Relaxed surfaces of SbMn2Pd9 (P4/mmm)

Miller indices refer to the conventional cell with roughly a = 3.9 Å, c = 11.8 Å. A slab's termination, or an adsorbate's site, needn't be the most stable one. Unless it was free, the lattice is the bulk crystal's, which may come from another functional.

A (001) slab (2 Mn, 9 Pd and 1 Sb atoms, net moment 10.3 μB), relaxed in r2SCAN with the first 4 atoms held:
12
Lattice="3.9605 0 0 0 3.9605 0 0 0 23.9781" pbc="T T F"
Pd 1.98 0 10.984
Pd 0 1.98 10.984
Mn 0 0 12.871
Pd 1.98 1.98 12.909
Pd 1.98 0 7.216
Pd 0 1.98 7.216
Mn 0 0 9.054
Pd 1.98 1.98 9.089
Pd 1.98 0 14.842
Pd 0 1.98 14.842
Sb 0 0 16.722
Pd 1.98 1.98 16.886

A (001) slab (4 Mn, 18 Pd and 2 Sb atoms, net moment 20.3 μB), relaxed in r2SCAN:
24
Lattice="3.9605 0 0 0 7.921 0 0 0 25.9887" pbc="T T F"
Pd 1.98 6.03 7.262
Sb 0 7.824 7.403
Pd 0 1.997 9.094
Pd 1.98 0.047 9.191
Pd 1.98 3.963 9.185
Pd 0 5.888 9.201
Mn 0 0.025 11.112
Pd 1.98 2.002 11.056
Mn 0 3.932 11.101
Pd 1.98 5.924 11.079
Pd 0 1.978 12.999
Pd 1.98 3.957 13.01
Pd 0 5.938 12.99
Pd 1.98 7.917 12.979
Pd 1.98 1.964 14.91
Mn 0 3.985 14.877
Pd 1.98 5.963 14.933
Mn 0 7.892 14.888
Pd 1.98 0.002 16.804
Pd 0 1.927 16.788
Pd 1.98 4.007 16.798
Pd 0 5.958 16.895
Sb 0 3.863 18.586
Pd 1.98 2.069 18.726

A (113) slab (10 Mn, 45 Pd and 5 Sb atoms, net moment 50 μB), relaxed in r2SCAN:
60
Lattice="5.601 0 0 2.8005 14.4111 0 0 0 23.4563" pbc="T T F"
Pd 5.601 11.153 7.082
Pd 1.413 3.913 7.242
Pd 4.188 3.913 7.242
Pd 2.8 6.277 7.224
Pd 4.207 8.689 7.158
Pd 6.995 8.689 7.158
Sb 2.8 11.189 7.161
Pd 4.2 13.603 7.211
Pd 7.002 13.603 7.211
Mn 2.8 1.541 7.316
Pd 5.601 1.544 7.258
Mn 5.601 6.284 7.252
Mn 2.8 4.657 9.449
Pd 1.399 7.065 9.447
Pd 4.202 7.065 9.447
Pd 2.8 9.511 9.443
Sb 5.601 9.503 9.354
Pd 4.21 11.933 9.435
Pd 6.992 11.933 9.435
Pd 1.401 2.304 9.505
Pd 4.2 2.304 9.505
Pd 5.601 4.682 9.479
Mn 2.8 14.35 9.463
Pd 5.601 14.315 9.477
Pd 1.4 0.675 11.728
Pd 4.201 0.675 11.728
Mn 5.601 3.037 11.728
Pd 1.392 5.427 11.728
Pd 4.209 5.427 11.728
Sb 2.8 7.88 11.728
Pd 5.601 7.88 11.728
Pd 4.209 10.334 11.728
Pd 6.993 10.334 11.728
Pd 2.8 12.705 11.693
Mn 5.601 12.724 11.728
Pd 2.8 3.056 11.763
Mn 2.8 1.411 13.994
Pd 5.601 1.446 13.979
Pd 1.391 3.828 14.021
Pd 4.21 3.828 14.021
Pd 2.8 6.25 14.014
Pd 4.202 8.695 14.009
Pd 7 8.695 14.009
Mn 2.8 11.104 14.007
Pd 5.601 11.079 13.977
Pd 4.2 13.457 13.951
Pd 7.002 13.457 13.951
Sb 5.601 6.258 14.103
Mn 2.8 14.22 16.141
Pd 1.401 2.158 16.246
Pd 4.2 2.158 16.246
Pd 2.8 9.484 16.232
Mn 5.601 9.477 16.204
Pd 4.188 11.848 16.214
Pd 7.014 11.848 16.214
Pd 5.601 14.217 16.198
Sb 2.8 4.571 16.295
Pd 1.394 7.072 16.298
Pd 4.207 7.072 16.298
Pd 5.601 4.608 16.374

A (112) slab (10 Mn, 45 Pd and 5 Sb atoms, net moment 49.9 μB), relaxed in r2SCAN with the first 22 atoms held:
60
Lattice="5.601 0 0 0 12.9794 0 0 0 26.4794" pbc="T T F"
Pd 0 9.354 10.929
Sb 2.8 9.354 10.929
Pd 1.4 6.936 11.325
Pd 4.201 6.936 11.325
Mn 0 4.567 11.744
Pd 2.8 4.601 11.76
Pd 1.4 2.26 12.193
Pd 4.201 2.26 12.193
Pd 0 12.898 12.625
Mn 2.8 12.933 12.641
Pd 1.4 10.563 13.06
Pd 4.201 10.563 13.06
Sb 0 8.145 13.456
Pd 2.8 8.145 13.456
Pd 1.4 5.727 13.851
Pd 4.201 5.727 13.851
Pd 0 3.393 14.287
Mn 2.8 3.358 14.27
Pd 1.4 1.051 14.719
Pd 4.201 1.051 14.719
Mn 0 11.724 15.168
Pd 2.8 11.689 15.151
Pd 1.427 4.581 7.267
Pd 4.174 4.581 7.267
Pd 0 2.276 7.646
Mn 2.8 2.32 7.693
Pd 1.398 12.963 8.026
Pd 4.203 12.963 8.026
Sb 0 10.608 8.412
Pd 2.8 10.56 8.357
Pd 1.41 8.18 8.819
Pd 4.191 8.18 8.819
Pd 0 5.833 9.242
Mn 2.8 5.796 9.226
Pd 1.394 3.463 9.712
Pd 4.207 3.463 9.712
Mn 0 1.131 10.108
Pd 2.8 1.102 10.121
Pd 1.406 11.744 10.529
Pd 4.195 11.744 10.529
Pd 1.401 9.357 15.582
Pd 4.2 9.357 15.582
Pd 0 6.948 15.974
Sb 2.8 6.962 16.06
Pd 1.408 4.558 16.379
Pd 4.193 4.558 16.379
Mn 0 2.179 16.797
Pd 2.8 2.204 16.78
Pd 1.412 12.78 17.273
Pd 4.189 12.78 17.273
Mn 2.8 10.501 17.638
Pd 0 10.493 17.657
Pd 1.406 8.139 18.1
Pd 4.195 8.139 18.1
Sb 0 5.709 18.495
Pd 2.8 5.751 18.576
Pd 1.402 3.358 18.882
Pd 4.199 3.358 18.882
Mn 2.8 1.074 19.139
Pd 0 1.055 19.19

A (100) slab (6 Mn, 27 Pd and 3 Sb atoms, net moment 29.6 μB), relaxed in r2SCAN with the first 12 atoms held:
36
Lattice="3.9605 0 0 0 11.7087 0 0 0 24.1813" pbc="T T F"
Sb 0 0 11.101
Pd 1.98 2.011 11.101
Mn 0 3.967 11.101
Pd 1.98 5.854 11.101
Mn 0 7.742 11.101
Pd 1.98 9.698 11.101
Pd 1.98 0 13.081
Pd 0 2.011 13.081
Pd 1.98 3.929 13.081
Pd 0 5.854 13.081
Pd 1.98 7.78 13.081
Pd 0 9.698 13.081
Sb 0 0 7.142
Pd 1.98 1.928 7.107
Pd 1.98 9.781 7.107
Pd 1.98 5.854 7.163
Mn 0 3.969 7.265
Mn 0 7.74 7.265
Pd 1.98 0 9.124
Pd 0 1.986 9.079
Pd 1.98 3.9 9.1
Pd 0 5.854 9.136
Pd 1.98 7.809 9.1
Pd 0 9.723 9.079
Pd 1.98 2.008 15.048
Mn 0 3.947 15.048
Pd 1.98 5.854 15.019
Mn 0 7.761 15.048
Pd 1.98 9.701 15.048
Sb 0 0 15.212
Pd 0 5.854 16.941
Pd 1.98 0 17.031
Pd 0 2.043 16.979
Pd 1.98 3.955 16.955
Pd 1.98 7.754 16.955
Pd 0 9.665 16.979

A (001) slab (8 Mn, 36 Pd and 4 Sb atoms, net moment 40.8 μB), relaxed in r2SCAN:
48
Lattice="5.601 0 0 0 11.202 0 0 0 25.9887" pbc="T T F"
Pd 2.8 0.174 7.175
Pd 0 2.627 7.175
Sb 2.8 2.871 7.379
Sb 0 11.131 7.379
Pd 1.379 4.253 9.115
Pd 4.222 4.253 9.115
Pd 1.422 9.749 9.115
Pd 4.179 9.749 9.115
Pd 1.4 1.4 9.218
Pd 4.201 1.4 9.218
Pd 1.4 7.001 9.238
Pd 4.201 7.001 9.238
Pd 0 2.849 11.057
Mn 2.8 2.849 11.097
Mn 0 5.642 11.114
Pd 2.8 5.59 11.084
Pd 0 8.413 11.084
Mn 2.8 8.36 11.114
Mn 0 11.153 11.097
Pd 2.8 11.153 11.057
Pd 1.4 1.4 12.954
Pd 4.201 1.4 12.954
Pd 1.4 4.201 12.994
Pd 4.201 4.201 12.994
Pd 1.4 7.001 13.035
Pd 4.201 7.001 13.035
Pd 1.4 9.802 12.994
Pd 4.201 9.802 12.994
Mn 0 0.041 14.875
Pd 0 2.812 14.905
Mn 2.8 2.759 14.875
Mn 0 5.552 14.891
Pd 2.8 5.552 14.932
Pd 0 8.45 14.932
Mn 2.8 8.45 14.891
Pd 2.8 11.191 14.905
Pd 1.4 1.4 16.751
Pd 4.201 1.4 16.751
Pd 1.4 7.001 16.771
Pd 4.201 7.001 16.771
Pd 1.422 4.148 16.874
Pd 4.179 4.148 16.874
Pd 1.379 9.854 16.874
Pd 4.222 9.854 16.874
Sb 0 5.53 18.61
Sb 2.8 8.472 18.61
Pd 2.8 5.775 18.813
Pd 0 8.228 18.813
